Relaxed crystal structures

AgFe2Mo3O12 (P-1), relaxed in r2SCAN+U:
{"group": "P-1", "cell": {"a": 6.914, "b": 6.946, "c": 10.985, "alpha": 83.5, "beta": 81.46, "gamma": 81.69}, "sites": [["Ag", "2i", 0.0916, 0.352, 0.2831], ["Fe", "2i", 0.2717, 0.2702, 0.6063], ["Fe", "2i", 0.3233, 0.6832, 0.9939], ["Mo", "2i", 0.2063, 0.2197, 0.9523], ["Mo", "2i", 0.2166, 0.7856, 0.3166], ["Mo", "2i", 0.3979, 0.7386, 0.6455], ["O", "2i", 0.0066, 0.717, 0.4193], ["O", "2i", 0.0313, 0.7073, 0.9709], ["O", "2i", 0.1726, 0.0301, 0.2644], ["O", "2i", 0.2026, 0.2367, 0.79], ["O", "2i", 0.2394, 0.5622, 0.6266], ["O", "2i", 0.2503, 0.6413, 0.1901], ["O", "2i", 0.2873, 0.9793, 1.0011], ["O", "2i", 0.2986, 0.9802, 0.5988], ["O", "2i", 0.3493, 0.3197, 0.4217], ["O", "2i", 0.3759, 0.3725, 0.987], ["O", "2i", 0.4045, 0.7267, 0.8026], ["O", "2i", 0.4358, 0.7459, 0.3911]]}

Rb2Fe2TiMo6O24 (P-1), relaxed in r2SCAN+U:
{"group": "P-1", "cell": {"a": 8.376, "b": 8.424, "c": 8.456, "alpha": 99.18, "beta": 98.52, "gamma": 99.04}, "sites": [["Rb", "2i", 0.1845, 0.6849, 0.6952], ["Fe", "1a", 0, 0, 0], ["Fe", "1e", 0.5, 0.5, 0], ["Ti", "1f", 0.5, 0, 0.5], ["Mo", "2i", 0.2112, 0.1897, 0.7322], ["Mo", "2i", 0.2263, 0.7113, 0.1894], ["Mo", "2i", 0.3129, 0.2709, 0.2912], ["O", "2i", 0.0263, 0.1952, 0.6168], ["O", "2i", 0.1114, 0.5272, 0.2003], ["O", "2i", 0.1081, 0.8288, 0.0802], ["O", "2i", 0.1118, 0.1643, 0.1988], ["O", "2i", 0.1807, 0.0651, 0.8803], ["O", "2i", 0.3008, 0.3927, 0.834], ["O", "2i", 0.3014, 0.3907, 0.4718], ["O", "2i", 0.3409, 0.0893, 0.613], ["O", "2i", 0.3304, 0.8126, 0.392], ["O", "2i", 0.3808, 0.6781, 0.0714], ["O", "2i", 0.4156, 0.3848, 0.1653], ["O", "2i", 0.4411, 0.1215, 0.3287]]}

La4MgMo2O12 (C2/m), relaxed in r2SCAN+U:
{"group": "C2/m", "cell": {"a": 12.467, "b": 5.937, "c": 7.951, "beta": 109.25}, "sites": [["La", "4i", 0.1948, 0, 0.3639], ["La", "4i", 0.176, 0, 0.8061], ["Mg", "2d", 0, 0.5, 0.5], ["Mo", "4g", 0, 0.2841, 0], ["O", "8j", 0.1573, 0.2453, 0.0785], ["O", "8j", 0.144, 0.2553, 0.5677], ["O", "4i", 0.5008, 0, 0.1912], ["O", "4i", 0.0021, 0, 0.1622]]}

CaLa4Mo2O12 (C2/m), relaxed in r2SCAN+U:
{"group": "C2/m", "cell": {"a": 12.752, "b": 5.956, "c": 7.98, "beta": 108.21}, "sites": [["La", "4i", 0.1909, 0, 0.3631], ["La", "4i", 0.1824, 0, 0.8168], ["Ca", "2d", 0, 0.5, 0.5], ["Mo", "4g", 0, 0.2826, 0], ["O", "8j", 0.1533, 0.2469, 0.0732], ["O", "8j", 0.1567, 0.2471, 0.5803], ["O", "4i", 0.5023, 0, 0.1901], ["O", "4i", 0.0006, 0, 0.1631]]}

La4MgMo2O12 (C2/m), relaxed in r2SCAN:
{"group": "C2/m", "cell": {"a": 12.453, "b": 5.935, "c": 7.964, "beta": 109.28}, "sites": [["La", "4i", 0.1945, 0, 0.364], ["La", "4i", 0.1756, 0, 0.8056], ["Mg", "2d", 0, 0.5, 0.5], ["Mo", "4g", 0, 0.2845, 0], ["O", "8j", 0.1573, 0.2448, 0.0783], ["O", "8j", 0.144, 0.2553, 0.5677], ["O", "4i", 0.5008, 0, 0.1909], ["O", "4i", 0.0021, 0, 0.1627]]}
